Relaxed surfaces of Cs2AgBiCl6 (Fm-3m)

Miller indices refer to the conventional cell with roughly a = 10.8 Å. A slab's termination, or an adsorbate's site, needn't be the most stable one. Unless it was free, the lattice is the bulk crystal's, which may come from another functional.

A (111) slab (4 Ag, 4 Bi, 24 Cl and 8 Cs atoms), relaxed in r2SCAN with the first 18 atoms held:
40
Lattice="7.6476 0 0 0 13.246 0 0 0 28.8684" pbc="T T F"
Cs 0 0 12.873
Cl 1.908 3.314 12.876
Cl 5.739 3.314 12.876
Cl 0 6.619 12.876
Cs 3.824 6.623 12.873
Cl 1.915 9.937 12.876
Cl 5.732 9.937 12.876
Cl 3.824 13.242 12.876
Ag 0 4.415 14.434
Ag 3.824 11.038 14.434
Cl 0 2.212 15.992
Cs 3.824 2.208 15.995
Cl 1.908 5.517 15.992
Cl 5.739 5.517 15.992
Cs 0 8.831 15.995
Cl 3.824 8.835 15.992
Cl 1.915 12.14 15.992
Cl 5.732 12.14 15.992
Cl 0 10.573 9.085
Ag 0 12.958 9.27
Cl 1.912 1.277 9.563
Cl 5.736 1.277 9.563
Cs 0 4.475 9.937
Cl 3.824 4.482 9.884
Cl 1.929 7.557 9.887
Cl 5.718 7.557 9.887
Cs 3.824 10.724 10.01
Bi 0 8.692 11.217
Bi 3.824 2.305 11.266
Bi 0 13.149 17.602
Bi 3.824 6.762 17.651
Cs 0 4.729 18.858
Cs 3.824 10.979 18.932
Cl 1.895 7.897 18.982
Cl 5.753 7.897 18.982
Cl 0 10.972 18.984
Cl 1.912 0.931 19.306
Cl 5.735 0.931 19.306
Ag 3.824 2.495 19.598
Cl 3.824 4.881 19.783

A (111) slab (2 Ag, 2 Bi, 12 Cl and 4 Cs atoms), relaxed in r2SCAN with the first 10 atoms held:
20
Lattice="7.6476 0 0 -3.8238 6.623 0 0 0 27.3102" pbc="T T F"
Cl 0 2.204 11.318
Cs 3.824 2.208 11.315
Cl -1.915 5.521 11.318
Cl 1.915 5.521 11.318
Ag 0 0 12.876
Cl 1.908 1.102 14.434
Cl 5.739 1.102 14.434
Cs 0 4.415 14.437
Cl 3.824 4.419 14.434
Bi 3.824 2.208 15.998
Cl 3.824 0.023 8.184
Cl 1.932 3.3 8.184
Cl 5.716 3.3 8.184
Cs 0 0 8.367
Bi 0 4.415 9.489
Cs 0 0 17.273
Cl 3.824 0.208 17.912
Cl 2.092 3.207 17.912
Cl 5.555 3.207 17.912
Ag 0 4.415 18.033

A (110) slab (3 Ag, 3 Bi, 18 Cl and 6 Cs atoms), relaxed in r2SCAN:
30
Lattice="7.6476 0 0 0 10.8153 0 0 0 27.8584" pbc="T T F"
Cl 1.833 0 8.249
Cl 5.814 0 8.249
Bi 3.824 0 9.88
Cl 3.824 2.818 10.007
Cl 3.824 7.997 10.007
Cs 0 2.407 10.271
Ag 3.824 5.408 10.263
Cs 0 8.408 10.271
Cl 1.834 5.408 11.949
Cl 5.814 5.408 11.949
Cl 1.938 0 12.035
Cl 5.709 0 12.035
Ag 0 0 13.929
Cs 3.824 2.527 13.929
Cl 0 2.712 13.929
Bi 0 5.408 13.929
Cl 0 8.103 13.929
Cs 3.824 8.288 13.929
Cl 1.938 0 15.824
Cl 5.709 0 15.824
Cl 1.834 5.408 15.91
Cl 5.814 5.408 15.91
Cs 0 2.407 17.587
Ag 3.824 5.408 17.595
Cs 0 8.408 17.587
Cl 3.824 2.818 17.852
Cl 3.824 7.997 17.852
Bi 3.824 0 17.978
Cl 1.833 0 19.609
Cl 5.814 0 19.609

A (331) slab (5 Ag, 5 Bi, 30 Cl and 10 Cs atoms), relaxed in r2SCAN with the first 21 atoms held:
50
Lattice="7.6476 0 0 3.8238 16.6675 0 0 0 30.0335" pbc="T T F"
Bi 7.648 7.018 12.536
Cs 3.824 4.386 13.156
Cl 7.648 4.381 13.157
Cl 5.739 12.719 13.152
Cl 9.556 12.719 13.152
Ag 7.648 1.754 13.776
Cl 1.915 7.457 14.4
Cl 5.732 7.457 14.4
Cl 3.824 15.795 14.395
Cs 7.648 15.79 14.396
Bi 3.824 13.159 15.017
Cl 1.908 2.192 15.634
Cl 5.739 2.192 15.634
Cl 3.824 10.522 15.638
Cs 7.648 10.527 15.637
Ag 3.824 7.895 16.257
Cl 3.824 5.268 16.876
Cs 7.648 5.263 16.878
Cl 5.739 13.598 16.881
Cl 9.556 13.598 16.881
Bi 3.824 2.632 17.498
Cl 1.817 0.053 8.278
Cl 5.816 0.176 8.259
Cl 3.603 3.168 8.654
Cs 7.702 3.043 9.469
Ag 4.114 5.246 9.708
Bi 3.808 0.611 9.82
Cl 5.678 6.879 10.551
Cl 1.923 6.398 10.678
Cl 7.685 14.678 10.67
Cs 3.797 15.181 10.9
Ag 7.647 12.241 11.442
Cl 5.69 1.421 11.834
Cl 7.729 9.723 11.757
Cl 1.94 1.344 11.868
Cs 3.801 9.561 12.25
Cs 7.648 0.321 18.019
Cl 5.77 8.433 17.956
Cl 9.528 8.43 17.953
Cl 7.651 16.526 18.196
Ag 7.647 14.094 18.747
Cl 1.907 3.142 19.214
Cl 5.741 3.139 19.215
Cs 3.825 11.06 19.388
Cl 7.645 11.806 19.608
Bi 7.65 8.818 20.127
Cs 3.827 6.253 20.363
Cl 7.649 6.269 20.374
Cl 5.659 9.068 21.738
Cl 9.643 9.07 21.737

A (100) slab (3 Ag, 3 Bi, 18 Cl and 6 Cs atoms), relaxed in r2SCAN:
30
Lattice="7.6476 0 0 0 7.6476 0 0 0 32.6129" pbc="T T F"
Cl 0 0 8.118
Cs 3.824 0 8.578
Bi 0 0 10.751
Cl 1.973 1.902 10.833
Cl 5.675 1.902 10.833
Cl 1.973 5.745 10.833
Cl 5.675 5.745 10.833
Ag 3.824 3.824 10.984
Cl 0 0 13.535
Cs 0 3.824 13.542
Cs 3.824 0 13.634
Cl 3.824 3.824 13.616
Ag 0 0 16.306
Cl 1.906 1.909 16.306
Cl 5.741 1.909 16.306
Bi 3.824 3.824 16.306
Cl 1.906 5.738 16.306
Cl 5.741 5.738 16.306
Cs 3.824 0 18.979
Cl 3.824 3.824 18.997
Cl 0 0 19.078
Cs 0 3.824 19.071
Ag 3.824 3.824 21.628
Cl 1.973 1.902 21.78
Cl 5.675 1.902 21.78
Cl 1.973 5.745 21.78
Cl 5.675 5.745 21.78
Bi 0 0 21.861
Cs 3.824 0 24.035
Cl 0 0 24.495
